Relaxed structures: P63/mmc NbSe2(0001) on P63/mmc Ti(0001)

3 cells of NbSe2(0001) on 4 of Ti(0001), with [01-10] along [11-20]; the film is strained by −2.4% and −2.4% in the plane and +1.4% along its normal. The learned potential PET-MAD placed the film on the substrate, for up to three pairs of terminations. DFT then relaxed up to 6 Å on each side of the interface, with the rest of the substrate held and the rest of the film rigid, and the same atoms of each slab alone.

The interface (6 Nb, 12 Se and 20 Ti atoms), relaxed in r2SCAN+rVV10:
38
Lattice="5.86 0 0 -2.93 5.0749 0 0 0 34.56" pbc="T T F"
Ti 1.456 0.847 6.754
Ti 4.386 0.847 6.754
Ti -0.009 3.385 6.754
Ti 2.921 3.385 6.754
Ti 0 1.69 8.925
Ti 2.93 1.69 8.925
Ti -1.465 4.228 8.925
Ti 1.465 4.228 8.925
Ti 1.465 0.846 11.284
Ti 4.395 0.846 11.284
Ti 0 3.383 11.284
Ti 2.93 3.383 11.284
Ti 2.849 1.667 13.577
Ti 0.011 1.776 13.579
Ti 1.523 4.179 13.583
Ti -1.468 4.233 13.661
Ti 4.386 0.852 15.616
Ti 1.312 0.819 15.928
Ti 3.026 3.27 15.929
Ti 0.045 3.53 15.931
Se 1.457 2.539 17.933
Se -1.474 4.231 17.966
Se 4.384 0.845 18.09
Nb 0.505 0.854 19.761
Nb 3.392 2.56 19.761
Nb 0.47 4.205 19.76
Se 4.385 0.848 21.427
Se -1.474 4.232 21.448
Se 1.455 2.54 21.453
Se 2.426 0.84 24.495
Se -0.504 2.532 24.495
Se 2.426 4.223 24.495
Nb 0.475 0.842 26.172
Nb 3.405 2.533 26.172
Nb 0.475 4.225 26.172
Se 2.428 0.842 27.873
Se -0.502 2.533 27.873
Se 2.428 4.225 27.873

The strained slab of P63/mmc NbSe2(0001) alone (6 Nb and 12 Se atoms), relaxed in r2SCAN+rVV10:
18
Lattice="5.86 0 0 -2.93 5.0749 0 0 0 23.04" pbc="T T F"
Se 4.377 0.848 6.635
Se 1.447 2.54 6.636
Se -1.483 4.232 6.635
Nb 0.474 0.856 8.332
Nb 3.405 2.547 8.332
Nb 0.474 4.24 8.333
Se 4.379 0.854 10.013
Se 1.449 2.545 10.012
Se -1.481 4.237 10.013
Se 2.404 0.848 12.997
Se -0.526 2.54 12.997
Se 2.404 4.231 12.997
Nb 0.453 0.85 14.673
Nb 3.383 2.541 14.673
Nb 0.453 4.233 14.673
Se 2.406 0.849 16.375
Se -0.524 2.541 16.375
Se 2.406 4.233 16.375
